Relaxed surfaces of Ir (Fm-3m)

Miller indices refer to the conventional cell with roughly a = 3.8 Å. A slab's termination, or an adsorbate's site, needn't be the most stable one. Unless it was free, the lattice is the bulk crystal's, which may come from another functional.

A (111) slab with N added as an adsorbate (Ir28N), relaxed in r2SCAN with the first 14 atoms held:
29
Lattice="-1.3592 7.0625 0 -6.7958 2.3542 0 0 0 20.9785" pbc="T T F"
Ir 0 0 5.967
Ir -4.078 2.354 5.967
Ir -1.359 2.354 5.967
Ir -5.437 4.708 5.967
Ir -2.718 4.708 5.967
Ir -6.796 7.062 5.967
Ir -4.078 7.062 5.967
Ir -2.718 1.569 8.142
Ir -6.796 3.924 8.142
Ir -4.078 3.924 8.142
Ir -1.359 3.924 8.142
Ir -5.437 6.278 8.142
Ir -2.718 6.278 8.142
Ir -6.796 8.632 8.142
Ir -1.371 0.784 10.322
Ir -5.43 3.129 10.322
Ir -2.716 3.131 10.333
Ir -6.79 5.504 10.322
Ir -4.085 5.496 10.333
Ir -1.353 5.499 10.333
Ir -5.436 7.847 10.279
Ir -0.051 0.028 12.5
Ir -1.309 2.384 12.5
Ir -5.435 4.65 12.5
Ir -2.718 4.708 12.511
Ir -4.072 2.41 12.578
Ir -6.846 7.039 12.577
Ir -4.031 7.03 12.577
N -5.436 7.847 13.642

A (111) slab with N added as an adsorbate (Ir28N), relaxed in r2SCAN with the first 14 atoms held:
29
Lattice="-1.3592 7.0625 0 -6.7958 2.3542 0 0 0 20.9785" pbc="T T F"
Ir 0 0 5.967
Ir -4.078 2.354 5.967
Ir -1.359 2.354 5.967
Ir -5.437 4.708 5.967
Ir -2.718 4.708 5.967
Ir -6.796 7.062 5.967
Ir -4.078 7.062 5.967
Ir -2.718 1.569 8.142
Ir -6.796 3.924 8.142
Ir -4.078 3.924 8.142
Ir -1.359 3.924 8.142
Ir -5.437 6.278 8.142
Ir -2.718 6.278 8.142
Ir -6.796 8.632 8.142
Ir -1.366 0.783 10.316
Ir -5.429 3.14 10.327
Ir -2.713 3.134 10.316
Ir -6.799 5.486 10.327
Ir -4.082 5.499 10.327
Ir -1.359 5.493 10.325
Ir -5.435 7.854 10.316
Ir -5.437 4.708 12.49
Ir -2.726 4.79 12.5
Ir -6.863 7.015 12.5
Ir -8.08 9.382 12.5
Ir -4.102 2.383 12.614
Ir -1.322 2.361 12.614
Ir -4.09 7.027 12.614
N -2.718 1.569 13.722

A (111) slab with O added as an adsorbate (Ir28O), relaxed in r2SCAN with the first 14 atoms held:
29
Lattice="-1.3592 7.0625 0 -6.7958 2.3542 0 0 0 20.9785" pbc="T T F"
Ir 0 0 5.967
Ir -4.078 2.354 5.967
Ir -1.359 2.354 5.967
Ir -5.437 4.708 5.967
Ir -2.718 4.708 5.967
Ir -6.796 7.062 5.967
Ir -4.078 7.062 5.967
Ir -2.718 1.569 8.142
Ir -6.796 3.924 8.142
Ir -4.078 3.924 8.142
Ir -1.359 3.924 8.142
Ir -5.437 6.278 8.142
Ir -2.718 6.278 8.142
Ir -6.796 8.632 8.142
Ir -1.361 0.783 10.319
Ir -5.419 3.134 10.346
Ir -2.716 3.138 10.319
Ir -6.809 5.48 10.346
Ir -4.082 5.511 10.346
Ir -1.359 5.493 10.32
Ir -5.437 7.85 10.32
Ir -5.437 4.708 12.491
Ir -2.724 4.775 12.503
Ir -6.851 7.024 12.503
Ir -8.094 9.388 12.503
Ir -4.1 2.367 12.572
Ir -1.336 2.367 12.572
Ir -4.078 7.036 12.573
O -2.718 1.57 13.836

A (111) slab with O added as an adsorbate (Ir28O), relaxed in r2SCAN with the first 14 atoms held:
29
Lattice="-1.3592 7.0625 0 -6.7958 2.3542 0 0 0 20.9785" pbc="T T F"
Ir 0 0 5.967
Ir -4.078 2.354 5.967
Ir -1.359 2.354 5.967
Ir -5.437 4.708 5.967
Ir -2.718 4.708 5.967
Ir -6.796 7.062 5.967
Ir -4.078 7.062 5.967
Ir -2.718 1.569 8.142
Ir -6.796 3.924 8.142
Ir -4.078 3.924 8.142
Ir -1.359 3.924 8.142
Ir -5.437 6.278 8.142
Ir -2.718 6.278 8.142
Ir -6.796 8.632 8.142
Ir -1.359 0.785 10.283
Ir -5.442 3.135 10.326
Ir -2.712 3.136 10.326
Ir -6.801 5.488 10.332
Ir -4.078 5.5 10.326
Ir -1.361 5.5 10.332
Ir -5.43 7.845 10.332
Ir -4.124 2.371 12.496
Ir -5.399 4.74 12.496
Ir -2.709 4.66 12.496
Ir -6.796 7.062 12.498
Ir -1.362 2.379 12.571
Ir -4.098 7.048 12.571
Ir -8.132 9.407 12.571
O -1.359 0.785 13.832
